Relaxed structures from a DFT study of randomly placed Si vacancies in VSi2 (P6222); 12.2 per 100 lattice sites, or 18% of the Si sites

They can include metastable forms, forms that only their symmetry keeps from distorting, and reference structures, such as a clean host or a free molecule. Many lattices were held, and may come from another functional. Learned potentials proposed many of the starting structures, and made any amorphous part.

A periodic cell (103 Si and 63 V atoms), relaxed in PBEsol with the lattice free:
166
Lattice="-11.2392 3.8734 0.1101 2.3124 3.7057 -12.3452 -6.6993 -11.6691 -6.302" pbc="T T T"
V -10.032 -5.959 -17.726
Si -7.846 -4.698 -17.662
Si -12.172 -4.517 -17.708
V -5.59 -5.999 -17.495
Si -14.505 -3.475 -17.418
V -9.124 -3.752 -15.829
V -6.698 -7.826 -15.569
Si -8.942 -6.639 -15.559
Si -11.142 -5.344 -15.57
Si -4.387 -6.705 -15.479
Si -6.789 -5.234 -15.45
Si -2.199 -2.713 -15.474
V -4.456 -4.065 -15.441
V -13.179 -3.933 -15.441
Si -6.862 -2.699 -15.406
Si -13.413 -1.423 -15.353
Si -4.365 -1.421 -15.376
V -11.25 -0.094 -15.355
Si -9.77 -4.563 -13.565
Si -7.757 -8.588 -13.481
Si -14.447 -4.725 -13.475
Si -10.158 -7.47 -13.359
Si -5.497 -7.369 -13.431
V -3.362 -5.923 -13.434
Si -5.676 -4.666 -13.398
Si -3.326 -3.237 -13.406
V -10.109 -2.058 -13.418
V -5.612 -2.096 -13.397
Si -7.852 -0.923 -13.443
Si -1.115 0.522 -13.408
V 1.184 1.743 -13.367
V -7.739 1.795 -13.382
V -3.282 1.822 -13.405
Si -5.514 3.127 -13.392
Si -7.733 4.476 -13.363
V -7.81 -6.159 -13.347
V -12.144 -5.853 -13.337
Si -12.345 -0.864 -13.309
Si -5.447 0.449 -13.341
Si -10.003 0.464 -13.346
V -12.241 1.754 -13.3
Si -10.041 3.098 -13.286
V -9.964 -5.991 -11.519
Si -1.088 4.315 -11.48
V -5.484 -6.024 -11.362
Si -7.743 -4.73 -11.386
Si -3.298 -4.689 -11.371
Si -14.412 -3.527 -11.415
Si -10.12 -3.458 -11.407
Si -5.576 -3.407 -11.363
Si -3.28 0.4 -11.402
Si -3.282 3.117 -11.351
V -14.41 -6.074 -11.321
V -12.293 -2.129 -11.287
V -7.812 -2.118 -11.33
V -3.306 -2.101 -11.273
Si -10.05 -0.807 -11.265
Si -5.476 -0.83 -11.298
Si -1.001 -0.82 -11.341
Si -7.813 0.471 -11.315
V -5.551 1.828 -11.296
V -1.039 1.76 -11.286
Si -5.577 4.424 -11.277
V -7.749 5.733 -11.319
Si -5.497 -8.523 -11.243
Si -12.341 0.455 -11.224
V -10.029 1.737 -11.244
Si 1.238 3.01 -11.241
Si -7.761 3.075 -11.225
Si -10.011 4.343 -11.181
Si -12.112 -5.243 -10.796
V -11.297 -7.571 -9.685
V -7.091 -7.939 -9.432
Si -6.687 -10.378 -9.28
Si -9.087 -6.406 -9.331
Si -6.651 -5.411 -9.324
V -4.408 -4.048 -9.309
V -8.879 -3.938 -9.325
Si -6.588 -2.707 -9.3
Si -8.911 -1.386 -9.269
V -6.644 -0.182 -9.285
V -2.03 -0.044 -9.274
Si -4.368 1.083 -9.337
Si -2.129 2.508 -9.286
V -13.558 -4.017 -9.217
Si -11.245 -2.924 -9.235
Si -2.173 -2.673 -9.229
Si -13.463 -1.497 -9.223
V -11.251 -0.255 -9.158
Si 0.26 1.275 -9.228
V -4.45 3.728 -9.208
Si -13.52 -6.494 -9.074
Si -10.993 2.398 -9.12
Si -6.734 2.401 -9.07
V -8.846 3.766 -9.106
Si -6.71 5.107 -9.14
Si -12.296 -8.515 -7.656
Si -5.604 -7.23 -7.509
V -10.035 -9.656 -7.446
Si -10.233 -7.158 -7.39
Si -10.225 -4.619 -7.379
V -3.422 -5.963 -7.3
Si -5.629 -4.594 -7.291
Si -3.337 -0.74 -7.324
Si -5.501 0.669 -7.276
V -3.201 1.744 -7.316
V -5.695 -9.746 -7.213
Si -7.907 -8.418 -7.216
V -7.919 -5.844 -7.234
Si -14.721 -4.725 -7.187
Si -7.839 -3.289 -7.246
Si -3.313 -3.296 -7.248
V -10.107 -2.027 -7.24
V -5.581 -1.942 -7.242
Si -7.843 -0.622 -7.214
Si -0.914 0.52 -7.175
Si -12.423 -3.4 -7.128
Si -10.056 0.577 -7.123
V -12.258 1.902 -7.072
Si -9.908 3.131 -7.005
Si -7.522 4.274 -7.041
V -12.628 -6.162 -6.852
V -9.92 5.658 -6.949
V -7.725 1.786 -6.706
V -5.287 2.478 -5.552
V -10.04 -5.886 -5.279
Si -5.643 -8.396 -5.211
V -5.641 -5.866 -5.238
Si -3.371 -4.609 -5.247
Si -10.198 -3.402 -5.175
Si -5.641 -3.258 -5.216
V -7.871 -1.993 -5.184
V -3.395 -1.956 -5.177
Si -10.198 -0.774 -5.152
Si -5.668 -0.611 -5.205
Si -3.301 0.665 -5.231
Si -7.911 -7.132 -5.143
Si -7.82 -4.549 -5.144
Si -14.674 -3.323 -5.121
V -12.434 -2.088 -5.052
Si -1.073 -0.703 -5.081
Si -12.424 0.481 -5.139
V -1.019 1.857 -5.108
V -14.605 -5.794 -5.011
V -10.254 1.806 -5.027
Si -9.935 4.354 -4.847
Si -12.248 -4.967 -4.702
Si -6.879 2.746 -3.532
Si -4.445 1.492 -3.281
V -4.462 -3.825 -3.19
V -6.768 0.089 -3.19
V -8.91 -3.837 -3.088
Si -11.195 -2.706 -3.054
Si -6.687 -2.599 -3.09
Si -2.222 -2.545 -3.119
Si -8.941 -1.228 -3.134
Si -4.441 -1.138 -3.07
V -2.246 0.101 -3.11
Si -8.932 1.374 -3.093
Si -13.475 -1.226 -3.015
V -11.218 0.013 -3.045
Si -11.173 2.633 -2.875
V -9.016 3.956 -2.51
Si -5.409 0.596 -1.163
V -7.73 1.976 -1.075
Si -1.291 0.582 -0.93

A periodic cell (103 Si and 63 V atoms), relaxed in PBEsol with the lattice free:
166
Lattice="-2.2244 3.9135 12.438 11.1712 -3.8878 6.22 6.681 11.6483 0.0301" pbc="T T T"
Si 3.341 4.53 1.05
Si 5.575 8.387 1.045
V 5.624 5.819 1.109
Si 6.658 2.509 3.037
V 6.685 -0.056 3.145
Si -0.048 1.121 3.05
Si 4.435 1.189 3.134
Si 2.188 2.522 3.147
V 4.433 3.771 3.11
Si 4.457 9.144 3.134
Si 4.469 -1.338 3.185
V 2.226 -0.04 3.203
V 8.82 3.814 3.176
Si 2.183 5.075 3.151
Si 4.452 6.41 3.188
Si 8.867 6.428 3.196
V 6.654 7.665 3.151
Si 8.741 9.082 3.185
Si 6.634 5.046 3.306
Si 12.131 3.19 5.138
Si 5.439 12.215 5.139
V 7.761 -1.997 5.165
Si 9.869 -0.58 5.18
V 1.014 1.951 5.229
V 5.596 2.006 5.153
V 9.927 1.99 5.239
Si 3.377 3.316 5.227
Si 9.943 4.478 5.196
V 12.225 5.812 5.179
V 3.214 5.861 5.229
Si 14.442 7.083 5.199
Si 3.298 8.427 5.166
Si 12.257 8.408 5.179
Si 7.664 10.937 5.227
Si 5.664 -0.532 5.327
Si 3.36 0.661 5.271
Si 1.038 4.477 5.256
Si 5.529 7.014 5.301
Si 9.961 7.127 5.251
Si 7.723 8.333 5.303
V 5.453 9.724 5.26
V 9.981 9.691 5.288
V 7.766 5.803 5.408
V 9.999 -1.895 7.235
Si 7.63 -0.468 7.174
V 7.879 2.031 7.208
Si 5.689 3.331 7.23
V 10.115 5.783 7.244
Si 14.519 8.384 7.226
V 3.366 9.778 7.197
V 5.639 13.555 7.209
Si 12.266 -0.771 7.297
Si 9.986 0.642 7.265
V 12.278 1.933 7.297
V 3.381 2.008 7.306
Si 14.567 3.23 7.295
Si 10.038 3.298 7.296
Si 3.397 4.547 7.311
Si 12.308 4.497 7.267
V 1.115 5.841 7.293
V 14.567 5.82 7.255
Si 12.357 7.082 7.295
Si 3.401 7.175 7.288
Si 5.624 8.522 7.343
V 12.301 9.614 7.322
Si 10.231 11.03 7.336
Si 7.885 12.238 7.303
Si 1.197 3.208 7.392
Si 16.951 7.106 7.435
Si 10.021 8.291 7.39
V 7.904 9.715 7.355
V 5.674 5.884 7.47
Si 8.056 6.246 8.483
Si 8.768 -1.317 9.213
V 4.421 11.651 9.248
Si 6.652 2.517 9.291
V 8.857 3.92 9.317
Si 11.229 5.261 9.336
V 2.197 7.697 9.341
V 15.416 7.793 9.308
Si 6.728 12.945 9.319
V 11.099 -0.056 9.354
V 6.659 -0.011 9.422
Si 8.845 1.235 9.368
Si 4.392 1.274 9.365
Si 11.108 2.605 9.368
V -0.128 3.823 9.353
V 13.371 3.784 9.364
V 4.582 3.945 9.356
Si 2.17 4.961 9.35
Si 4.421 6.502 9.423
V 11.469 7.824 9.439
Si 8.89 8.899 9.403
Si 4.357 9.115 9.368
Si 11.284 10.316 9.401
V 8.923 11.438 9.365
V 6.569 7.945 9.486
V 14.238 9.746 11.249
V 7.779 5.896 11.251
Si 10.037 7.169 11.308
Si 14.258 7.164 11.338
Si 5.541 12.293 11.325
Si 9.877 -0.694 11.359
V 5.544 1.825 11.422
V 9.93 1.947 11.44
Si 3.409 3.291 11.385
Si 7.657 3.299 11.378
Si 0.966 4.49 11.433
Si 9.989 4.558 11.364
V 3.231 5.793 11.398
Si 1.121 7.196 11.427
V 5.592 9.715 11.421
V 9.995 9.733 11.388
Si 3.306 10.864 11.353
Si 7.705 10.987 11.407
Si 9.931 12.358 11.4
Si 12.18 3.284 11.458
V 12.173 5.84 11.486
Si 5.505 7.052 11.457
Si 7.811 8.399 11.499
V 7.712 13.621 11.459
Si 7.69 0.531 11.595
Si 5.564 3.198 13.442
Si 7.793 4.598 13.435
V 10.092 5.862 13.426
Si 3.357 7.202 13.388
Si 14.585 8.525 13.353
Si 10.28 11.082 13.422
V 5.624 13.568 13.402
Si 9.961 0.564 13.466
V 3.315 1.988 13.472
V 7.827 2.008 13.496
Si 1.066 3.29 13.526
Si 10.075 3.285 13.484
Si 3.358 4.528 13.476
V 5.612 5.812 13.459
V 1.151 5.865 13.488
Si 5.559 8.415 13.505
Si 10.114 8.362 13.465
V 7.867 9.739 13.539
V 13.162 10.751 13.451
Si 5.621 11.041 13.499
Si 7.813 12.285 13.51
Si 12.288 4.654 13.558
Si 7.913 7.114 13.593
Si 15.422 10.382 15.255
Si 13.332 9.004 15.424
Si 6.646 2.602 15.542
V 8.89 3.808 15.55
Si 13.301 6.418 15.494
Si 11.214 10.275 15.465
V 8.933 11.552 15.545
Si 11.195 12.851 15.461
Si 8.895 1.216 15.595
Si 11.144 2.595 15.584
Si 6.719 5.213 15.562
Si 11.008 5.206 15.569
V 11.157 7.716 15.594
Si 8.92 8.88 15.569
V 13.388 11.644 15.648
V 9.973 1.99 17.627
V 12.191 5.866 17.629
Si 12.295 8.398 17.64
V 14.52 9.692 17.584
Si 7.818 0.632 17.706
Si 9.973 4.525 17.654

A periodic cell (103 Si and 63 V atoms), relaxed in PBEsol with the lattice free:
166
Lattice="-4.5079 -0.1852 12.5162 11.2469 -3.2312 6.3088 7.2998 11.3192 0.0184" pbc="T T T"
Si 3.478 4.761 1.04
V 5.702 5.98 1.035
Si 1.295 0.826 1.052
Si 6.055 8.392 1.06
Si 6.572 2.772 3.012
Si 4.604 -1.133 3.144
V 2.359 0.066 3.135
Si 4.422 1.513 3.136
V 8.839 3.978 3.133
V 4.5 4.069 3.128
Si 6.816 5.271 3.119
Si 9.636 6.317 3.103
V 7.304 7.699 3.128
V 6.779 0.22 3.209
Si 0.251 1.501 3.154
Si 4.732 6.558 3.241
Si 9.663 8.803 3.159
Si 7.452 10.235 3.176
Si 5.165 8.938 3.273
Si 11.872 4.094 5.134
Si 5.523 4.983 5.116
V 8.422 5.648 5.082
V 7.974 -1.461 5.224
Si 5.641 -0.447 5.246
Si 10.115 0.062 5.226
Si 3.421 0.759 5.208
V 9.897 2.713 5.195
Si 3.297 3.387 5.156
Si 7.484 3.478 5.248
Si 10.87 6.707 5.162
Si 13.103 8.152 5.244
V 6.436 9.402 5.232
Si 1.289 -0.623 5.251
Si -0.917 0.586 5.279
Si 7.81 1.052 5.275
V 1.203 2.013 5.302
V 5.528 2.156 5.264
V 3.294 6.045 5.254
Si 8.538 8.061 5.26
V 10.814 9.396 5.263
V 13.503 5.686 5.425
Si 4.291 8.247 5.529
Si 15.376 7.241 5.551
Si 6.422 7.672 6.97
Si 8.576 4.379 7.125
V 10.704 5.292 7.09
V 5.747 -1.787 7.287
Si 3.478 -0.622 7.312
Si 1.166 0.633 7.327
Si 5.53 0.831 7.35
V -1.018 1.919 7.335
V 3.367 2.027 7.289
Si 1.2 3.386 7.286
Si 14.826 4.274 7.323
Si 3.505 4.601 7.29
Si 2.804 7.561 7.276
Si 10.963 7.912 7.346
Si 6.329 10.551 7.348
Si 8.179 -2.428 7.356
V 10.27 -1.139 7.386
Si 7.918 -0.074 7.387
Si 10.04 1.412 7.358
V 12.429 3.068 7.38
V 6.04 5.179 7.407
Si 17.647 7.623 7.402
V 8.57 9.338 7.351
Si 12.498 0.235 7.457
V 7.527 2.324 7.546
Si 8.716 6.772 7.501
Si 12.836 5.746 7.765
V 14.927 6.752 8.044
V 9.65 3.231 8.931
Si 7.483 4.926 9.296
Si 4.834 6.327 9.29
V 7.194 7.417 9.345
Si 4.934 8.833 9.337
Si 6.795 -2.358 9.41
Si 4.524 -1.318 9.407
V 2.284 -0.093 9.404
V -2.071 -0.035 9.407
Si 0.08 1.233 9.419
Si 4.383 1.263 9.431
Si 13.467 2.167 9.413
Si 2.237 2.643 9.375
V 4.584 3.805 9.391
V 0.015 3.888 9.361
Si 2.2 5.235 9.395
Si 9.64 8.456 9.408
Si 7.379 9.945 9.432
Si 9.071 -0.532 9.461
V 6.642 0.252 9.506
V 11.197 0.908 9.459
V 12.141 7.33 9.526
V 16.528 8.233 9.524
Si 11.484 4.639 9.593
V 13.996 4.696 9.65
V 2.499 7.846 9.574
Si 7.661 2.608 10.142
Si 14.562 7.018 10.653
V 9.987 2.505 11.325
V 5.601 1.755 11.444
Si 3.418 3.091 11.429
Si 6.036 4.152 11.438
V 3.683 5.587 11.405
Si 10.652 6.416 11.444
Si 6.114 6.65 11.439
V 8.071 -1.606 11.452
Si 1.232 -0.834 11.537
Si 5.631 -0.797 11.531
Si 10.232 -0.028 11.516
Si -0.985 0.573 11.507
Si 12.376 1.518 11.491
V 1.187 1.855 11.487
Si -1.091 3.293 11.483
Si 1.166 4.433 11.53
V 8.416 5.078 11.537
Si 1.311 6.95 11.475
Si 8.526 7.75 11.49
Si 4.035 8.051 11.507
V 10.776 9.113 11.472
V 6.264 9.253 11.516
Si 4.053 10.632 11.453
Si 3.413 0.396 11.574
Si 7.947 0.849 11.576
V 12.92 5.294 11.667
Si 12.719 7.615 12.184
V 7.72 2.436 13.409
Si 9.848 3.847 13.41
V 3.285 1.817 13.549
V -1.014 1.946 13.508
Si 5.329 3.066 13.484
Si 3.023 4.227 13.485
Si 8.107 -2.766 13.569
Si -1.003 -0.732 13.568
Si 5.404 0.524 13.6
Si 1.2 0.553 13.595
Si 10.08 1.321 13.57
V 12.267 2.727 13.614
V 6.205 5.298 13.638
Si 3.836 6.736 13.578
Si 6.222 7.878 13.567
V 8.472 9.119 13.618
V 4.007 9.331 13.607
V 5.807 -1.889 13.652
Si 7.892 -0.243 13.65
Si 8.664 6.411 13.697
Si 10.798 8.03 13.745
V 11.57 5.526 13.864
V 14.025 6.722 14.57
Si 6.696 3.191 15.487
Si 4.535 -1.106 15.555
Si 9.027 2.027 15.644
V 8.744 4.643 15.553
V 7.424 7.365 15.648
Si 9.07 -0.635 15.718
V 6.799 0.468 15.711
Si 4.437 1.346 15.662
Si 9.683 8.764 15.734
Si 6.92 -2.303 15.753
V 12.106 7.504 15.837
Si 11.07 5.024 16.365
V 13.198 6.183 17.729
Si 5.766 -2.675 17.811
V 7.945 -1.287 17.794
Si 7.881 1.345 17.826
V 10.092 2.779 17.774
